Relaxed point defects in GeHg18S20 (P-42m)

Each is one defect in a periodic cell, named by the atoms that it adds and removes. Nearby atoms may have rearranged, and its site needn't be the most stable one. Unless it was free, the lattice is the bulk crystal's, which may come from another functional.

S in place of one Hg atom (Ge4Hg71S81, charge +1, atomic moments summing to 0.7 μB), loosely relaxed in r2SCAN+rVV10:
156
Lattice="11.7691 0 0 0 11.7691 0 0 0 28.6107" pbc="T T T"
S 1.409 1.406 1.007
S 7.308 1.413 0.976
S 4.479 4.478 1.002
S 10.356 4.461 0.976
S 1.409 7.301 0.977
S 7.296 7.294 1.003
S 4.467 10.361 0.977
S 10.364 10.36 1.006
Hg 2.96 0.005 2.445
Hg 0.004 2.954 2.441
Hg 5.921 2.955 2.426
Hg 8.816 5.848 2.426
Hg 2.952 5.917 2.427
Hg 5.852 8.819 2.427
Hg 11.765 8.811 2.445
Hg 8.816 11.766 2.441
S 4.393 1.53 3.939
S 10.212 1.558 3.948
S 1.533 4.38 3.937
S 10.24 7.378 3.939
S 1.56 10.21 3.947
S 7.391 10.236 3.937
S 7.428 4.342 3.986
S 4.347 7.423 3.98
Hg -0.001 -0.001 5.109
Hg 5.898 0.004 5.242
Hg 5.885 5.884 5.211
Hg 11.762 5.87 5.242
Hg 3.044 3.039 5.506
Hg 8.727 8.721 5.507
Hg 8.836 2.928 5.623
Hg 2.931 8.832 5.619
S 1.466 1.454 6.754
S 10.314 10.301 6.752
S 1.436 7.271 6.934
S 4.494 10.329 6.931
S 7.299 1.423 6.956
S 4.502 4.491 6.957
S 10.343 4.467 6.954
S 7.276 7.266 6.96
Hg 3.107 0.234 8.207
Hg 0.256 3.081 8.231
Hg 11.536 8.665 8.209
Hg 8.693 11.514 8.232
Hg 5.868 2.931 8.432
Hg 2.946 5.857 8.43
Hg 8.841 5.903 8.432
Hg 5.913 8.828 8.431
S 10.586 1.184 9.602
S 1.281 10.489 9.573
S 4.331 1.563 9.94
S 1.559 4.345 9.947
S 7.436 4.334 9.899
S 10.206 7.439 9.94
S 4.317 7.453 9.896
S 7.426 10.211 9.947
S 0.049 11.719 10.612
Hg 5.883 0.01 11.162
Hg 5.869 5.896 11.192
Hg 11.76 5.888 11.163
Hg 2.873 2.88 11.694
Hg 8.884 8.892 11.696
Hg 8.656 3.113 11.761
Hg 3.085 8.685 11.759
S 7.311 1.37 12.848
S 4.468 4.47 12.822
S 10.399 4.459 12.848
S 1.357 7.319 12.846
S 7.296 7.298 12.824
S 4.45 10.412 12.846
S 1.357 1.374 12.88
S 10.393 10.411 12.877
Hg 5.847 2.915 14.335
Hg 2.914 5.866 14.321
Hg 8.855 5.923 14.337
Hg 5.904 8.857 14.322
Hg 2.869 0.067 14.37
Hg 0.05 2.878 14.374
Hg 11.703 8.904 14.368
Hg 8.893 11.72 14.374
S 4.425 1.459 15.832
S 10.274 1.497 15.846
S 1.458 4.437 15.821
S 7.347 4.422 15.759
S 10.312 7.345 15.832
S 4.416 7.354 15.76
S 1.491 10.279 15.839
S 7.333 10.313 15.821
Hg 0.002 0.001 17.289
Hg 2.943 2.958 17.274
Hg 8.788 2.981 17.281
Hg 5.882 5.888 17.275
Hg 2.972 8.798 17.281
Hg 8.812 8.827 17.272
Hg 5.886 0 17.355
Hg 0.003 5.883 17.355
S 10.29 10.293 18.75
S 1.477 1.481 18.751
S 7.365 1.489 18.778
S 4.415 4.418 18.754
S 10.281 4.405 18.777
S 1.488 7.367 18.778
S 7.352 7.355 18.754
S 4.403 10.282 18.778
Hg 2.933 0.006 20.232
Hg 8.838 -0.001 20.234
Hg 0.002 2.934 20.234
Hg 5.875 2.951 20.246
Hg 2.95 5.88 20.248
Hg 8.821 5.895 20.245
Hg 5.891 8.822 20.247
Hg 11.764 8.838 20.232
S 4.465 1.414 21.712
S 10.355 1.416 21.716
S 1.413 4.467 21.71
S 7.298 4.473 21.717
S 4.471 7.301 21.721
S 10.356 7.306 21.712
S 1.412 10.358 21.712
S 7.304 10.359 21.711
Hg 2.937 2.941 22.99
Hg 8.826 2.944 22.988
Hg 2.939 8.831 22.988
Hg 8.829 8.832 22.99
Hg 0 0 23.357
Hg 5.885 0.002 23.354
Hg 0 5.885 23.354
Hg 5.886 5.884 23.365
S 1.529 7.419 24.65
S 4.351 10.241 24.65
S 1.53 1.531 24.652
S 7.418 1.531 24.65
S 4.351 4.352 24.65
S 10.24 4.352 24.65
S 7.418 7.419 24.651
S 10.239 10.24 24.652
Hg 2.94 0 26.121
Hg 8.83 0.002 26.12
Hg 5.885 2.942 26.115
Hg 11.767 2.939 26.12
Hg 2.942 5.887 26.115
Hg 8.828 5.884 26.115
Hg 0 8.83 26.121
Hg 5.882 8.829 26.114
S 4.473 1.414 27.609
S 10.358 1.411 27.615
S 1.415 4.47 27.608
S 7.294 4.476 27.606
S 4.475 7.296 27.608
S 10.356 7.296 27.609
S 1.415 10.355 27.614
S 7.298 10.355 27.607
Ge 5.888 0.002 28.584
Ge 5.887 5.888 28.591
Ge 11.768 5.88 28.584
Ge 0.002 11.767 28.592

S in place of one Ge atom (Ge3Hg72S81, charge +2), relaxed in r2SCAN+rVV10:
156
Lattice="11.7691 0 0 0 11.7691 0 0 0 28.6107" pbc="T T T"
Ge 5.882 0 0.002
Ge 0.003 5.882 0.003
Ge 5.885 5.884 0.007
S 1.218 1.226 1.045
S 7.301 1.427 0.97
S 4.475 4.474 1.006
S 10.331 4.466 0.961
S 1.432 7.31 0.956
S 7.298 7.297 0.999
S 4.46 10.326 0.951
S 10.5 10.502 0.987
Hg 8.748 0.084 2.539
Hg 5.908 2.974 2.481
Hg 2.972 5.909 2.473
Hg 8.795 5.877 2.484
Hg 0.095 8.732 2.546
Hg 5.872 8.795 2.481
Hg 11.618 3.083 2.612
Hg 3.092 11.613 2.609
S 4.35 1.556 3.946
S 1.559 4.352 3.944
S 10.225 7.424 3.941
S 7.423 10.224 3.937
S 10.243 1.506 4.001
S 7.428 4.345 3.984
S 4.343 7.427 3.981
S 1.503 10.248 3.996
Hg 5.895 0.007 5.255
Hg 0.007 5.89 5.257
Hg 5.883 5.885 5.271
Hg 0.003 0.006 5.36
Hg 8.823 8.827 5.639
Hg 2.935 2.937 5.651
Hg 8.817 2.938 5.668
Hg 2.937 8.82 5.664
S 1.427 1.425 6.945
S 7.293 1.404 6.917
S 4.467 4.465 6.907
S 10.362 4.473 6.898
S 1.407 7.293 6.915
S 7.302 7.302 6.908
S 10.34 10.339 6.933
S 4.475 10.361 6.896
Hg 5.88 2.943 8.403
Hg 11.759 2.96 8.418
Hg 2.946 5.88 8.401
Hg 8.831 5.883 8.392
Hg -0.001 8.814 8.419
Hg 5.882 8.829 8.394
Hg 2.964 11.757 8.416
Hg 8.818 11.766 8.42
S 4.405 1.485 9.88
S 10.283 1.485 9.872
S 1.487 4.405 9.878
S 7.372 4.4 9.863
S 4.4 7.371 9.865
S 10.28 7.36 9.878
S 1.486 10.282 9.87
S 7.361 10.279 9.877
Hg 0.002 0 11.311
Hg 0 5.884 11.323
Hg 5.886 5.885 11.304
Hg 5.886 11.768 11.323
Hg 2.942 2.941 11.389
Hg 8.822 2.944 11.386
Hg 2.943 8.823 11.387
Hg 8.824 8.823 11.387
S 1.459 1.459 12.83
S 7.346 1.462 12.834
S 4.426 4.426 12.826
S 10.306 4.421 12.833
S 1.463 7.345 12.834
S 7.342 7.342 12.829
S 4.422 10.305 12.833
S 10.308 10.308 12.826
Hg 2.941 0 14.297
Hg 8.832 0 14.298
Hg 5.883 2.946 14.297
Hg 11.767 2.938 14.298
Hg 2.948 5.884 14.298
Hg 8.824 5.884 14.298
Hg 5.883 8.822 14.299
Hg 11.767 8.829 14.296
S 4.422 1.462 15.788
S 10.308 1.46 15.796
S 1.462 4.421 15.786
S 7.341 4.427 15.791
S 4.427 7.341 15.796
S 10.306 7.347 15.789
S 1.459 10.309 15.791
S 7.346 10.307 15.786
Hg 2.943 2.944 17.209
Hg 8.823 2.945 17.209
Hg 2.941 8.826 17.206
Hg 8.823 8.825 17.21
Hg 0.002 -0.001 17.283
Hg 5.886 0 17.271
Hg 0.001 5.884 17.271
Hg 5.887 5.883 17.292
S 7.359 1.49 18.743
S 10.279 4.41 18.743
S 1.487 7.361 18.742
S 4.406 10.282 18.741
S 10.285 10.283 18.749
S 1.486 1.484 18.751
S 4.4 4.396 18.755
S 7.372 7.368 18.757
Hg 2.966 0.012 20.178
Hg 8.818 0.002 20.172
Hg 5.881 2.94 20.203
Hg 11.765 2.951 20.173
Hg 2.946 5.887 20.194
Hg 8.827 5.884 20.204
Hg 5.876 8.82 20.193
Hg 11.754 8.801 20.176
S 4.475 1.407 21.725
S 10.34 1.428 21.689
S 1.405 4.473 21.701
S 7.301 4.465 21.715
S 4.467 7.299 21.714
S 10.359 7.293 21.724
S 1.428 10.339 21.673
S 7.295 10.361 21.698
Hg 2.933 2.947 22.934
Hg 2.934 8.83 22.95
Hg 8.82 8.836 22.936
Hg 8.825 2.94 22.965
Hg 0.007 11.759 23.225
Hg 0.007 5.874 23.33
Hg 5.884 5.883 23.322
Hg 5.904 11.763 23.329
S 1.5 1.512 24.627
S 4.346 4.34 24.639
S 7.428 7.419 24.638
S 10.251 10.271 24.626
S 7.417 1.545 24.688
S 10.224 4.35 24.682
S 1.564 7.402 24.676
S 4.368 10.205 24.669
Hg 3.149 0.188 25.951
Hg 0.121 3.066 26.041
Hg 11.585 8.636 25.961
Hg 5.879 2.984 26.125
Hg 2.981 5.857 26.135
Hg 8.782 5.883 26.122
Hg 5.906 8.782 26.131
Hg 8.717 11.662 26.054
S 10.511 1.259 27.639
S 7.299 4.469 27.635
S 4.474 7.292 27.626
S 1.208 10.559 27.576
S 4.46 1.445 27.671
S 1.439 4.456 27.673
S 10.327 7.297 27.664
S 7.3 10.334 27.661
S 0.011 11.768 28.606

Hg in place of one S atom (Ge4Hg73S79, charge +2), relaxed in r2SCAN+rVV10:
156
Lattice="11.7691 0 0 0 11.7691 0 0 0 28.6107" pbc="T T T"
Ge 0.001 0.001 0.032
Ge 5.891 0.002 0.036
Ge 0.002 5.891 0.035
Ge 5.889 5.889 0.022
S 1.414 1.414 1.015
S 7.306 1.418 1.013
S 4.477 4.478 1.013
S 10.356 4.473 1.013
S 1.418 7.306 1.013
S 7.3 7.3 1.012
S 4.472 10.356 1.013
S 10.357 10.357 1.016
Hg 2.945 0 2.486
Hg 8.827 0.001 2.49
Hg 0 2.945 2.487
Hg 5.886 2.943 2.485
Hg 2.943 5.886 2.485
Hg 8.827 5.885 2.485
Hg 0 8.827 2.49
Hg 5.886 8.827 2.486
S 4.351 1.537 3.971
S 10.236 1.536 3.971
S 1.537 4.351 3.972
S 7.421 4.351 3.97
S 4.351 7.42 3.97
S 10.234 7.42 3.973
S 1.537 10.236 3.971
S 7.42 10.234 3.973
Hg 0.001 0.001 5.232
Hg 5.884 0.001 5.231
Hg 0.001 5.884 5.231
Hg 5.886 5.886 5.232
Hg 2.945 2.944 5.608
Hg 8.83 2.946 5.607
Hg 2.946 8.829 5.607
Hg 8.828 8.828 5.609
S 1.417 1.416 6.905
S 7.302 1.417 6.903
S 4.471 4.47 6.907
S 10.354 4.473 6.908
S 1.418 7.301 6.904
S 7.301 7.3 6.906
S 4.473 10.352 6.908
S 10.356 10.355 6.908
Hg 2.944 0 8.347
Hg 0.002 2.943 8.347
Hg 5.891 2.945 8.349
Hg 2.946 5.889 8.349
Hg 0 8.823 8.349
Hg 8.823 11.768 8.348
Hg 8.826 5.887 8.354
Hg 5.888 8.825 8.354
S 4.405 1.482 9.852
S 10.282 1.487 9.851
S 1.484 4.404 9.852
S 7.367 4.404 9.859
S 4.406 7.365 9.858
S 10.283 7.372 9.859
S 1.489 10.281 9.852
S 7.374 10.282 9.859
Hg 11.758 5.875 11.25
Hg 5.876 11.757 11.249
Hg 11.752 11.751 11.232
Hg 2.962 2.96 11.308
Hg 8.839 2.955 11.322
Hg 5.887 5.885 11.266
Hg 2.957 8.836 11.322
Hg 8.83 8.828 11.337
S 1.462 1.461 12.772
S 7.347 1.462 12.79
S 4.423 4.42 12.824
S 10.299 4.435 12.823
S 1.463 7.345 12.79
S 7.348 7.346 12.816
S 4.437 10.297 12.822
S 10.315 10.311 12.824
Hg 2.937 0.017 14.188
Hg 0.021 2.936 14.191
Hg 5.926 2.954 14.228
Hg 2.957 5.925 14.226
Hg 11.76 8.789 14.226
Hg 8.79 11.758 14.223
Hg 8.82 5.896 14.265
Hg 5.898 8.817 14.265
S 10.296 1.501 15.748
S 1.502 10.296 15.75
S 4.444 1.424 15.757
S 1.426 4.445 15.759
S 7.337 4.43 15.785
S 4.431 7.336 15.785
S 10.311 7.351 15.786
S 7.355 10.307 15.785
Hg 3.231 3.229 16.916
Hg 11.466 11.466 16.979
Hg 8.791 2.935 17.195
Hg 2.936 8.79 17.195
Hg 8.808 8.804 17.204
Hg 5.922 0.004 17.275
Hg 0.004 5.918 17.282
Hg 5.902 5.901 17.283
Hg 1.482 1.484 18.741
S 7.372 1.486 18.745
S 10.26 4.42 18.715
S 1.488 7.371 18.745
S 7.371 7.368 18.746
S 4.423 10.26 18.712
S 4.405 4.404 18.775
S 10.27 10.268 18.793
Hg 8.778 0.005 20.23
Hg 5.936 2.949 20.222
Hg 2.949 5.932 20.221
Hg 0.011 8.781 20.233
Hg 8.802 5.914 20.256
Hg 5.913 8.798 20.251
Hg 11.453 3.249 20.542
Hg 3.257 11.451 20.542
S 10.349 1.377 21.731
S 4.494 1.467 21.743
S 1.464 4.493 21.742
S 7.308 4.464 21.722
S 4.464 7.307 21.721
S 10.356 7.297 21.722
S 1.38 10.352 21.731
S 7.294 10.354 21.721
Hg 8.818 8.819 23.022
Hg 2.919 2.921 23.087
Hg 8.796 2.923 23.052
Hg 2.923 8.795 23.052
Hg 5.891 5.893 23.384
Hg 11.761 5.915 23.418
Hg 5.917 11.763 23.419
Hg 0.02 0.023 23.461
S 10.24 4.348 24.649
S 4.349 10.239 24.648
S 10.236 10.235 24.649
S 1.538 1.537 24.715
S 7.418 1.53 24.694
S 4.361 4.36 24.655
S 1.529 7.416 24.692
S 7.417 7.417 24.661
Hg 5.874 2.955 26.173
Hg 11.744 2.966 26.189
Hg 2.956 5.874 26.171
Hg 8.829 5.88 26.154
Hg 5.88 8.828 26.153
Hg 11.754 8.839 26.173
Hg 2.967 11.743 26.188
Hg 8.84 11.752 26.173
S 4.48 1.41 27.632
S 10.356 1.407 27.632
S 1.41 4.481 27.632
S 7.299 4.477 27.625
S 4.476 7.299 27.624
S 10.359 7.288 27.622
S 1.407 10.356 27.632
S 7.288 10.359 27.622

Hg in place of one Ge atom (Ge3Hg73S80, charge -2), relaxed in r2SCAN+rVV10:
156
Lattice="11.7691 0 0 0 11.7691 0 0 0 28.6107" pbc="T T T"
Ge 5.883 -0.001 0.004
Hg 11.76 0.004 0.002
Ge 11.766 5.882 0.004
S 1.683 1.691 0.983
S 4.471 4.471 1.008
S 7.29 7.29 1.007
S 10.074 10.077 0.983
S 7.272 1.379 1.076
S 10.382 4.497 1.076
S 1.383 7.268 1.074
S 4.495 10.385 1.076
Hg 2.885 0.118 2.416
Hg 0.098 2.876 2.418
Hg 11.675 8.903 2.408
Hg 8.893 11.662 2.425
Hg 5.857 2.923 2.48
Hg 2.921 5.848 2.485
Hg 8.848 5.925 2.486
Hg 5.915 8.845 2.481
S 10.23 1.537 3.929
S 1.542 10.236 3.921
S 4.373 1.537 4.046
S 1.531 4.367 4.044
S 7.412 4.359 3.969
S 4.356 7.41 3.968
S 10.241 7.405 4.04
S 7.395 10.232 4.046
Hg 5.883 5.884 5.23
Hg 0.001 11.766 5.164
Hg 11.768 5.885 5.271
Hg 5.882 11.766 5.277
Hg 8.838 2.93 5.557
Hg 2.95 2.953 5.613
Hg 2.925 8.839 5.552
Hg 8.817 8.812 5.61
S 1.406 1.405 6.906
S 7.324 1.43 6.941
S 10.339 4.444 6.939
S 4.478 4.479 6.945
S 1.429 7.325 6.939
S 7.29 7.288 6.944
S 4.44 10.336 6.94
S 10.362 10.361 6.905
Hg 2.923 0.004 8.365
Hg 0.004 2.923 8.364
Hg 5.894 2.945 8.371
Hg 2.944 5.896 8.371
Hg 8.825 5.874 8.371
Hg 5.874 8.824 8.369
Hg 11.765 8.847 8.364
Hg 8.847 11.764 8.364
S 4.397 1.483 9.869
S 10.289 1.48 9.89
S 1.484 4.397 9.868
S 7.369 4.4 9.894
S 4.4 7.369 9.894
S 10.286 7.372 9.869
S 1.48 10.288 9.891
S 7.372 10.285 9.868
Hg 0 0 11.309
Hg 5.885 -0.001 11.282
Hg 0 5.884 11.282
Hg 5.885 5.885 11.303
Hg 2.943 2.944 11.361
Hg 8.829 2.939 11.373
Hg 2.939 8.829 11.373
Hg 8.825 8.825 11.36
S 1.466 1.466 12.836
S 7.341 1.456 12.828
S 4.421 4.421 12.835
S 10.312 4.428 12.828
S 1.457 7.34 12.828
S 7.348 7.348 12.835
S 4.428 10.312 12.828
S 10.303 10.303 12.835
Hg 2.947 0 14.297
Hg 8.822 0 14.297
Hg 0 2.947 14.297
Hg 5.885 2.939 14.297
Hg 2.939 5.885 14.298
Hg 8.831 5.884 14.297
Hg 0 8.822 14.297
Hg 5.884 8.83 14.297
S 4.428 1.456 15.79
S 10.304 1.465 15.783
S 1.457 4.428 15.79
S 7.348 4.421 15.783
S 4.421 7.348 15.784
S 10.313 7.34 15.79
S 1.465 10.304 15.783
S 7.34 10.312 15.79
Hg 2.939 2.939 17.222
Hg 8.826 2.943 17.235
Hg 2.943 8.826 17.234
Hg 8.829 8.829 17.222
Hg 0 0 17.288
Hg 5.885 0 17.315
Hg 0 5.884 17.315
Hg 5.885 5.885 17.291
S 1.48 1.48 18.729
S 4.401 4.4 18.723
S 7.369 7.368 18.725
S 10.288 10.289 18.729
S 7.373 1.482 18.751
S 10.286 4.395 18.751
S 1.483 7.372 18.75
S 4.397 10.286 18.75
Hg 8.847 0.003 20.235
Hg 5.874 2.944 20.224
Hg 11.764 2.92 20.235
Hg 2.946 5.874 20.222
Hg 8.823 5.892 20.224
Hg 0.003 8.846 20.232
Hg 5.894 8.823 20.223
Hg 2.922 11.765 20.233
S 4.441 1.433 21.68
S 10.358 1.409 21.716
S 1.435 4.442 21.677
S 7.29 4.476 21.677
S 4.479 7.288 21.676
S 10.333 7.327 21.678
S 7.323 10.336 21.679
S 1.408 10.36 21.713
Hg 8.81 2.953 23.003
Hg 2.954 8.816 22.991
Hg 2.931 2.933 23.056
Hg 8.832 8.838 23.052
Hg 5.886 0.007 23.311
Hg 11.766 5.883 23.303
Hg 11.768 0.001 23.419
Hg 5.884 5.882 23.363
S 7.407 1.513 24.586
S 10.252 4.367 24.578
S 1.525 7.393 24.572
S 4.371 10.246 24.574
S 1.535 1.532 24.695
S 4.365 4.357 24.657
S 7.406 7.404 24.655
S 10.242 10.224 24.692
Hg 5.918 2.903 26.117
Hg 8.857 5.847 26.112
Hg 2.909 5.907 26.114
Hg 5.852 8.855 26.114
Hg 8.93 0.092 26.185
Hg 11.655 2.846 26.186
Hg 0.124 8.893 26.185
Hg 2.859 11.645 26.178
S 4.493 1.375 27.551
S 10.059 1.7 27.648
S 1.375 4.493 27.552
S 7.295 4.471 27.606
S 4.47 7.293 27.603
S 10.387 7.269 27.552
S 7.269 10.388 27.553
S 1.689 10.078 27.651
Ge 5.88 5.88 28.601

Ge in place of one S atom (Ge5Hg72S79, charge -2), loosely relaxed in r2SCAN+rVV10:
156
Lattice="11.7691 0 0 0 11.7691 0 0 0 28.6107" pbc="T T T"
Ge 5.885 0.002 0.001
Ge 0.002 5.886 0.001
S 1.41 1.411 0.976
S 7.293 1.409 1.007
S 4.478 4.478 0.999
S 10.363 4.473 0.998
S 1.41 7.293 1.006
S 7.297 7.297 0.983
S 4.473 10.363 0.998
S 10.36 10.36 0.997
Hg 2.934 0.008 2.469
Hg 8.831 0 2.485
Hg 0.008 2.935 2.47
Hg 5.881 2.943 2.486
Hg 2.942 5.881 2.486
Hg 8.821 5.886 2.465
Hg 0 8.832 2.484
Hg 5.886 8.822 2.466
S 10.253 1.526 3.95
S 7.426 4.352 3.948
S 4.352 7.426 3.948
S 10.229 7.415 3.944
S 7.415 10.229 3.945
S 1.526 10.254 3.95
S 4.328 1.548 3.95
S 1.548 4.329 3.951
Hg 5.883 5.883 5.238
Hg 11.761 5.86 5.22
Hg 5.857 11.76 5.218
Hg 0.012 0.013 5.292
Hg 8.862 2.956 5.61
Hg 8.825 8.823 5.613
Hg 2.956 8.862 5.609
Hg 2.934 2.933 5.663
S 7.298 1.42 6.816
S 1.419 7.302 6.818
S 1.416 1.416 6.94
S 4.479 4.48 6.884
S 10.381 4.46 6.898
S 7.298 7.299 6.891
S 10.343 10.342 6.891
S 4.459 10.381 6.899
Hg 8.774 0.001 8.341
Hg 5.925 2.94 8.347
Hg 2.937 5.925 8.347
Hg 0.007 8.782 8.347
Hg 8.838 5.877 8.368
Hg 5.875 8.838 8.368
Hg 2.945 0.002 8.477
Hg 0.002 2.945 8.476
S 10.222 1.449 9.807
S 4.452 1.53 9.822
S 1.529 4.45 9.823
S 7.389 4.394 9.844
S 10.294 7.349 9.847
S 4.391 7.39 9.845
S 1.446 10.232 9.814
S 7.349 10.292 9.848
Hg 5.918 5.92 11.247
Hg 5.844 0.011 11.308
Hg 0.009 5.84 11.31
Hg 8.804 8.802 11.33
Hg 0.069 0.086 11.383
Hg 8.873 2.937 11.379
Hg 2.933 8.875 11.38
Hg 2.9 2.898 11.487
Ge 1.46 1.461 12.845
S 7.349 1.463 12.828
S 4.508 4.508 12.82
S 1.462 7.348 12.828
S 7.347 7.346 12.825
S 10.245 10.246 12.814
S 10.277 4.457 12.852
S 4.461 10.275 12.851
Hg 2.886 0.048 14.262
Hg 0.047 2.882 14.271
Hg 5.85 2.94 14.281
Hg 2.939 5.85 14.28
Hg 8.809 5.901 14.307
Hg 5.902 8.807 14.31
Hg 11.767 8.861 14.281
Hg 8.858 11.766 14.281
S 4.491 1.44 15.847
S 7.337 4.426 15.81
S 1.441 4.491 15.849
S 4.425 7.336 15.81
S 10.311 7.346 15.812
S 7.345 10.31 15.813
S 10.233 1.477 15.858
S 1.478 10.236 15.855
Hg 2.954 2.953 17.13
Hg 8.832 8.831 17.213
Hg 11.759 11.758 17.215
Hg 8.778 2.955 17.263
Hg 5.88 5.88 17.294
Hg 11.767 5.928 17.336
Hg 2.954 8.78 17.261
Hg 5.927 11.767 17.336
S 1.486 1.486 18.712
S 7.371 1.487 18.839
S 4.392 4.392 18.765
S 10.281 4.407 18.781
S 1.487 7.371 18.838
S 7.37 7.37 18.769
S 4.406 10.28 18.781
S 10.289 10.288 18.769
Hg 2.924 0.019 20.177
Hg 0.019 2.924 20.177
Hg 5.86 2.955 20.231
Hg 2.955 5.86 20.231
Hg 8.824 5.888 20.219
Hg 5.888 8.823 20.219
Hg 11.759 8.851 20.231
Hg 8.852 11.758 20.231
S 4.453 1.404 21.723
S 10.375 1.422 21.726
S 1.404 4.453 21.723
S 7.295 4.477 21.732
S 4.477 7.295 21.732
S 10.352 7.3 21.73
S 1.422 10.375 21.726
S 7.3 10.352 21.73
Hg 2.934 2.935 22.983
Hg 8.832 2.943 22.964
Hg 2.943 8.832 22.964
Hg 8.824 8.823 22.985
Hg 5.879 0.001 23.344
Hg 0.001 5.879 23.344
Hg 0.005 0.005 23.36
Hg 5.888 5.888 23.362
S 7.418 1.534 24.646
S 1.534 7.418 24.646
S 1.534 1.534 24.674
S 4.349 4.349 24.656
S 10.234 4.35 24.656
S 7.419 7.419 24.67
S 4.35 10.234 24.656
S 10.237 10.237 24.657
Hg 8.822 0.001 26.116
Hg 5.887 2.94 26.116
Hg 11.765 2.947 26.128
Hg 2.94 5.887 26.115
Hg 8.832 5.881 26.126
Hg 0.001 8.823 26.116
Hg 5.881 8.832 26.126
Hg 2.947 11.765 26.128
S 4.48 1.411 27.611
S 10.353 1.408 27.608
S 1.411 4.48 27.611
S 7.293 4.472 27.61
S 4.472 7.293 27.609
S 10.363 7.295 27.612
S 1.408 10.354 27.609
S 7.294 10.363 27.612
Ge 5.884 5.884 28.603
Ge 11.766 11.767 28.599

Ge in place of one S atom (Ge5Hg72S79, charge -1, atomic moments summing to 0.7 μB), loosely relaxed in r2SCAN+rVV10:
156
Lattice="11.7691 0 0 0 11.7691 0 0 0 28.6107" pbc="T T T"
Ge 5.886 0.002 0.001
Ge 0.002 5.886 0.001
S 1.407 1.408 0.987
S 7.292 1.409 1.015
S 4.476 4.476 1.008
S 10.364 4.475 1.007
S 1.409 7.292 1.015
S 7.291 7.292 0.992
S 4.474 10.364 1.007
S 10.36 10.361 1.006
Hg 2.935 0.008 2.467
Hg 8.831 0.001 2.481
Hg 0.007 2.936 2.468
Hg 5.881 2.943 2.484
Hg 2.942 5.881 2.484
Hg 8.821 5.886 2.465
Hg 0.001 8.832 2.481
Hg 5.885 8.821 2.465
S 4.332 1.544 3.961
S 10.251 1.528 3.96
S 1.543 4.333 3.962
S 7.423 4.353 3.957
S 4.352 7.423 3.957
S 10.231 7.415 3.953
S 7.414 10.231 3.953
S 1.528 10.251 3.96
Hg 5.886 5.886 5.233
Hg 11.76 5.863 5.22
Hg 5.861 11.76 5.22
Hg 0.01 0.01 5.279
Hg 2.931 2.931 5.647
Hg 8.859 2.957 5.601
Hg 8.824 8.823 5.6
Hg 2.956 8.859 5.6
S 7.301 1.422 6.838
S 1.421 7.303 6.84
S 1.415 1.416 6.945
S 4.474 4.475 6.893
S 10.357 4.48 6.906
S 7.3 7.301 6.899
S 10.344 10.344 6.901
S 4.479 10.357 6.906
Hg 5.946 2.968 8.34
Hg 2.966 5.945 8.34
Hg 11.746 8.765 8.341
Hg 8.762 11.745 8.338
Hg 11.757 2.954 8.429
Hg 8.821 5.888 8.386
Hg 5.886 8.821 8.387
Hg 2.952 11.757 8.429
S 4.483 1.482 9.807
S 10.201 1.485 9.806
S 1.483 4.481 9.809
S 1.483 10.206 9.809
S 7.376 4.403 9.877
S 4.4 7.377 9.877
S 10.282 7.361 9.873
S 7.361 10.281 9.873
Hg 0.072 0.079 11.2
Hg 2.898 2.895 11.267
Hg 5.875 5.877 11.313
Hg 11.747 5.856 11.346
Hg 5.858 11.747 11.346
Hg 8.861 2.964 11.416
Hg 8.843 8.842 11.385
Hg 2.961 8.863 11.416
Ge 1.464 1.464 12.79
S 7.349 1.462 12.832
S 4.399 4.399 12.805
S 1.461 7.349 12.831
S 7.349 7.348 12.812
S 10.34 10.34 12.797
S 10.288 4.448 12.88
S 4.45 10.286 12.88
Hg 8.86 0.011 14.301
Hg 2.859 0.095 14.277
Hg 0.091 2.852 14.28
Hg 5.856 2.927 14.302
Hg 2.926 5.855 14.302
Hg 8.811 5.903 14.313
Hg 5.903 8.809 14.314
Hg 0.011 8.861 14.301
S 10.252 1.494 15.85
S 7.324 4.433 15.794
S 1.429 4.478 15.848
S 4.431 7.324 15.794
S 10.307 7.364 15.796
S 1.495 10.255 15.847
S 7.364 10.306 15.796
S 4.481 1.43 15.85
Hg 2.957 2.958 17.153
Hg 8.833 8.832 17.24
Hg 11.756 11.755 17.229
Hg 8.776 2.966 17.259
Hg 5.879 5.88 17.316
Hg 11.754 5.936 17.334
Hg 2.964 8.778 17.257
Hg 5.936 11.753 17.336
S 1.485 1.485 18.711
S 7.373 1.487 18.819
S 4.393 4.393 18.767
S 10.274 4.415 18.77
S 1.487 7.374 18.817
S 7.369 7.369 18.767
S 4.414 10.273 18.77
S 10.293 10.292 18.768
Hg 2.929 0.014 20.171
Hg 0.014 2.929 20.171
Hg 5.863 2.946 20.237
Hg 2.945 5.863 20.236
Hg 8.823 5.888 20.236
Hg 5.888 8.823 20.236
Hg 11.766 8.851 20.239
Hg 8.851 11.766 20.239
S 4.451 1.402 21.716
S 10.377 1.426 21.719
S 1.402 4.451 21.716
S 7.292 4.473 21.727
S 4.473 7.292 21.727
S 10.354 7.305 21.725
S 1.426 10.377 21.72
S 7.305 10.354 21.725
Hg 2.932 2.932 22.986
Hg 8.832 2.943 22.968
Hg 2.943 8.832 22.968
Hg 8.823 8.823 22.994
Hg 5.877 0.001 23.343
Hg 0.001 5.877 23.343
Hg 0.006 0.006 23.359
Hg 5.887 5.887 23.366
S 7.417 1.533 24.641
S 1.533 7.417 24.641
S 1.533 1.534 24.671
S 4.348 4.348 24.651
S 10.235 4.351 24.652
S 7.418 7.418 24.667
S 4.351 10.234 24.653
S 10.239 10.24 24.654
Hg 8.821 0.002 26.111
Hg 5.887 2.939 26.111
Hg 11.764 2.948 26.125
Hg 2.939 5.887 26.111
Hg 8.832 5.881 26.125
Hg 0.002 8.822 26.112
Hg 5.881 8.832 26.124
Hg 2.948 11.764 26.125
S 4.481 1.41 27.61
S 10.354 1.407 27.607
S 1.41 4.481 27.61
S 7.291 4.472 27.607
S 4.472 7.291 27.607
S 10.364 7.294 27.611
S 1.407 10.355 27.607
S 7.294 10.365 27.611
Ge 5.88 5.88 28.601
Ge 11.764 11.765 28.597
